Relaxed surfaces of CaLa3Hf2Ru2O12 (P1)

Miller indices refer to the conventional cell with roughly a = 5.6 Å, b = 5.8 Å, c = 8.0 Å, alpha = 90.0°, beta = 90.0°, gamma = 90.0°. A slab's termination, or an adsorbate's site, needn't be the most stable one. Unless it was free, the lattice is the bulk crystal's, which may come from another functional.

A (100) slab (4 Ca, 8 Hf, 12 La, 48 O and 8 Ru atoms), relaxed in r2SCAN with the first 32 atoms held:
80
Lattice="7.9874 0 0 -0.0934 11.5544 0 0 0 26.3475" pbc="T T F"
O 1.931 0.074 11.184
O 1.884 5.851 11.184
La 5.919 3.104 11.72
La 5.872 8.881 11.72
La 1.858 2.489 11.838
Hf 3.813 5.674 11.777
Ru 7.862 5.701 11.783
La 1.812 8.266 11.838
Hf 3.767 11.451 11.777
Ru 7.816 11.478 11.783
O 5.82 5.547 12.313
O 5.774 11.324 12.313
O 0.199 3.93 12.909
O 3.477 3.988 12.905
O 0.153 9.707 12.909
O 3.43 9.766 12.905
O 3.475 1.089 13.439
O 3.429 6.866 13.439
O 0.302 1.085 13.506
O 0.256 6.862 13.506
O 5.871 2.611 14.1
O 5.825 8.388 14.1
Ca 1.842 5.375 14.49
Ca 1.796 11.153 14.49
Ru 3.87 2.761 14.584
Hf 7.917 2.787 14.586
Ru 3.824 8.539 14.584
Hf 7.87 8.564 14.586
La 5.936 0.149 14.672
La 5.889 5.926 14.672
O 1.904 2.994 15.082
O 1.857 8.771 15.082
O 7.961 0.909 8.107
O 7.914 6.686 8.107
O 3.571 1.103 8.152
O 3.524 6.88 8.152
O 5.849 2.668 8.644
O 5.802 8.445 8.644
La 5.807 0.183 8.925
Ru 3.81 2.78 8.937
La 5.761 5.961 8.925
Ru 3.763 8.557 8.937
Hf 7.843 2.675 8.996
Ca 1.738 5.569 8.958
Hf 7.796 8.452 8.996
Ca 1.691 11.346 8.958
O 1.81 3.186 9.205
O 1.764 8.963 9.205
O 7.402 4.5 10.035
O 7.355 10.277 10.035
O 4.195 4.456 10.085
O 4.149 10.234 10.086
O 4.413 1.556 10.739
O 7.674 1.759 10.733
O 4.367 7.333 10.739
O 7.628 7.536 10.733
O 7.424 4.441 15.642
O 4.131 4.544 15.601
O 7.377 10.218 15.642
O 4.084 10.321 15.601
O 4.324 1.544 16.304
O 7.596 1.629 16.306
O 4.278 7.321 16.304
O 7.55 7.406 16.306
O 1.943 0.12 17.161
O 1.896 5.898 17.161
Hf 3.883 5.505 17.296
Hf 3.836 11.283 17.296
La 1.821 2.642 17.468
La 6.027 3.046 17.514
Ru 7.857 5.691 17.522
La 1.774 8.42 17.468
La 5.98 8.823 17.514
Ru 7.81 11.468 17.522
O 5.852 5.564 17.753
O 5.806 11.341 17.753
O 3.751 3.741 18.258
O 3.704 9.518 18.258
O 0.1 3.876 18.367
O 0.053 9.653 18.367

A (11-2) slab (4 Ca, 8 Hf, 12 La, 48 O and 8 Ru atoms, net moment 0.2 μB), relaxed in r2SCAN with the first 32 atoms held:
80
Lattice="8.0172 0 0 0.3202 11.3706 0 0 0 26.7398" pbc="T T F"
O 7.992 1.292 11.44
La 0.408 10.052 11.775
Hf 2.166 7.02 11.928
La 4.49 9.948 11.851
Hf 1.986 1.397 12.023
Ru 5.996 1.36 11.977
O 0.191 6.475 11.975
Ru 6.178 7.054 11.973
O 4.142 7.582 12.012
Ca 7.819 4.121 12.073
La 3.901 4.049 12.187
O 4.005 1.401 12.525
O 1.719 3.144 13.014
O 6.6 10.966 13.127
O 5.699 5.375 13.181
O 1.724 8.619 13.231
O 6.534 2.599 13.508
O 2.525 5.863 13.614
O 1.578 0.223 13.66
O 6.463 8.139 13.765
O 4.191 9.78 14.284
La 4.304 7.17 14.619
La 0.369 7.065 14.695
O 4.087 3.592 14.819
Hf 6.063 4.138 14.772
Ru 2.057 4.172 14.817
Ru 2.196 9.849 14.821
Ca 3.698 1.239 14.917
O 8.038 4.7 14.856
Hf 6.202 9.885 14.867
La 7.797 1.167 15.031
O 8.222 9.89 15.369
O 6.72 8.069 8.044
O 2.222 0.417 8.07
O 6.272 2.261 8.234
O 2.037 5.868 8.19
O 4.098 3.919 8.705
La 4.056 1.36 8.932
La 0.282 1.411 8.979
Ru 2.149 4.228 9.045
O 4.298 9.498 9.129
Hf 6.305 9.624 9.085
Ru 2.242 10.036 9.139
Hf 6.024 4.023 9.238
O 8.169 10.486 9.202
La 8.09 6.796 9.328
Ca 3.918 7.015 9.29
O 8.079 4.268 9.47
O 5.851 5.938 10.036
O 2.329 2.505 10.239
O 1.846 8.243 10.301
O 5.481 0.102 10.377
O 2.738 5.487 10.776
O 6.62 8.742 10.809
O 2.562 11.02 10.94
O 5.814 3.158 10.952
O 5.593 0.266 15.832
O 1.637 2.44 15.909
O 2.392 8.065 15.853
O 5.514 5.705 15.975
O 2.752 11.121 16.386
O 6.411 2.98 16.478
O 5.888 8.671 16.561
O 2.337 5.365 16.675
O 8.155 6.89 17.343
La 0.167 4.372 17.442
La 4.173 4.137 17.509
O 0.061 0.816 17.621
Ru 6.015 1.183 17.641
Hf 1.959 1.509 17.598
Hf 2.168 7.306 17.631
O 3.979 1.624 17.669
Ru 6.086 6.965 17.732
La 4.223 9.92 17.846
Ca 8.004 9.926 17.789
O 4.097 7.196 18.09
O 1.862 3.246 18.547
O 1.966 9.058 18.504
O 6.167 5.29 18.571
O 6.068 10.857 18.664
